Relaxed crystal structures

K7AsS2 (P63/mmc), relaxed in HSE06+D3:
{"group": "P6_3/mmc", "cell": {"a": 5.362, "c": 26.543}, "sites": [["As", "2b", 0, 0, 0.25], ["S", "4f", "1/3", "2/3", 0.0755], ["K", "2d", "1/3", "2/3", 0.75], ["K", "4f", "1/3", "2/3", 0.1888], ["K", "4e", 0, 0, 0.1158], ["K", "4f", "1/3", "2/3", 0.5408]]}

K7AsS2 (I4/mmm), relaxed in HSE06+D3:
{"group": "I4/mmm", "cell": {"a": 5.218, "c": 22.725}, "sites": [["As", "2a", 0, 0, 0], ["S", "4e", 0, 0, 0.3284], ["K", "2b", 0, 0, 0.5], ["K", "8g", 0, 0.5, 0.0959], ["K", "4d", 0, 0.5, 0.25]]}

Na7AsS2 (I4/mmm), relaxed in HSE06+D3:
{"group": "I4/mmm", "cell": {"a": 4.574, "c": 20.048}, "sites": [["As", "2a", 0, 0, 0], ["S", "4e", 0, 0, 0.328], ["Na", "2b", 0, 0, 0.5], ["Na", "8g", 0, 0.5, 0.0951], ["Na", "4d", 0, 0.5, 0.25]]}

K7AsS2 (Cmcm), relaxed in HSE06+D3:
{"group": "Cmcm", "cell": {"a": 7.445, "b": 22.1, "c": 7.459}, "sites": [["As", "4c", 0, 0.0794, 0.25], ["S", "4c", 0, 0.4082, 0.25], ["S", "4c", 0, 0.7634, 0.25], ["K", "4c", 0, 0.916, 0.25], ["K", "8e", 0.2851, 0, 0], ["K", "16h", 0.2666, 0.1723, 0.0173]]}

Cs7AsS2 (Immm), relaxed in HSE06+D3:
{"group": "Immm", "cell": {"a": 5.856, "b": 16.94, "c": 8.356}, "sites": [["As", "2a", 0, 0, 0], ["S", "4g", 0, 0.3451, 0], ["Cs", "2c", 0.5, 0.5, 0], ["Cs", "4j", 0.5, 0, 0.223], ["Cs", "8l", 0, 0.1783, 0.2369]]}

Cs10As2S3 (P4/mmm), relaxed in HSE06+D3:
{"group": "P4/mmm", "cell": {"a": 7.91, "c": 9.636}, "sites": [["As", "2g", 0, 0, 0.1267], ["S", "1c", 0.5, 0.5, 0], ["S", "2e", 0, 0.5, 0.5], ["Cs", "2f", 0, 0.5, 0], ["Cs", "8r", 0.2662, 0.2662, 0.2985]]}

Rb7AsS2 (Cmcm), relaxed in HSE06+D3:
{"group": "Cmcm", "cell": {"a": 7.838, "b": 23.138, "c": 7.801}, "sites": [["As", "4c", 0, 0.0793, 0.25], ["S", "4c", 0, 0.4081, 0.25], ["S", "4c", 0, 0.7643, 0.25], ["Rb", "4c", 0, 0.9155, 0.25], ["Rb", "8e", 0.2846, 0, 0], ["Rb", "16h", 0.2678, 0.1725, 0.0175]]}

Na7AsS2 (Cmcm), relaxed in HSE06+D3:
{"group": "Cmcm", "cell": {"a": 6.587, "b": 19.414, "c": 6.528}, "sites": [["As", "4c", 0, 0.0801, 0.25], ["S", "4c", 0, 0.4092, 0.25], ["S", "4c", 0, 0.7604, 0.25], ["Na", "4c", 0, 0.9173, 0.25], ["Na", "8e", 0.2818, 0, 0], ["Na", "16h", 0.2639, 0.1715, 0.0168]]}

K7AsS2 (Ibam), relaxed in HSE06+D3:
{"group": "Ibam", "cell": {"a": 14.993, "b": 22.284, "c": 7.426}, "sites": [["As", "8j", 0.1308, 0.0822, 0], ["S", "8j", 0.3739, 0.2559, 0], ["S", "8j", 0.6188, 0.0878, 0], ["K", "8j", 0.8714, 0.0822, 0], ["K", "4a", 0, 0, 0.25], ["K", "4b", 0.5, 0, 0.25], ["K", "8f", 0.2743, 0, 0.25], ["K", "8g", 0, 0.1752, 0.25], ["K", "8g", 0, 0.3303, 0.25], ["K", "16k", 0.2607, 0.1721, 0.2393]]}

K7AsS2 (Imma), relaxed in HSE06+D3:
{"group": "Imma", "cell": {"a": 6.769, "b": 11.13, "c": 17.163}, "sites": [["K", "4e", 0, 0.25, 0.1036], ["K", "8f", 0.2413, 0, 0], ["K", "8h", 0, 0.0611, 0.3225], ["K", "8i", 0.2456, 0.25, 0.8579], ["As", "4e", 0, 0.25, 0.4785], ["S", "8h", 0, 0.0211, 0.8442]]}

K7AsS2 (Pnma), relaxed in HSE06+D3:
{"group": "Pnma", "cell": {"a": 10.571, "b": 7.432, "c": 15.737}, "sites": [["As", "4c", 0.1166, 0.25, 0.0796], ["S", "4c", 0.6332, 0.25, 0.0742], ["S", "4c", 0.6325, 0.25, 0.7643], ["K", "4c", 0.8672, 0.25, 0.9322], ["K", "8d", 0.1404, 0.008, 0.8981], ["K", "8d", 0.3871, 0.019, 0.0821], ["K", "8d", 0.1195, 0.0094, 0.2578]]}
